Relaxed structures: R-3m MgAl2Se4(0001) on Fm-3m CaF2(111)

1 cell of MgAl2Se4(0001) on 1 of CaF2(111), with [2-1-10] along [10-1]; the film is strained by −0.9% and −0.9% in the plane and +0.9% along its normal. The learned potential PET-MAD placed the film on the substrate, for up to three pairs of terminations. DFT then relaxed up to 6 Å on each side of the interface, with the rest of the substrate held and the rest of the film rigid, and the same atoms of each slab alone.

The strained slab of R-3m MgAl2Se4(0001) alone (4 Al, 2 Mg and 8 Se atoms), relaxed in r2SCAN+rVV10:
14
Lattice="3.8374 0 0 -1.9187 3.3233 0 0 0 35.84" pbc="T T F"
Se 3.821 0.016 6.632
Al 1.902 1.124 7.709
Se 1.899 1.139 9.99
Mg 3.816 0.033 11.434
Se -0.021 2.248 12.879
Al -0.021 2.248 15.164
Se 3.817 0.033 16.236
Se -0.021 2.248 19.603
Al 3.817 0.033 20.675
Se 3.816 0.032 22.96
Mg -0.021 2.248 24.405
Se 1.899 1.141 25.85
Al 1.913 1.135 28.132
Se -0.005 2.244 29.208
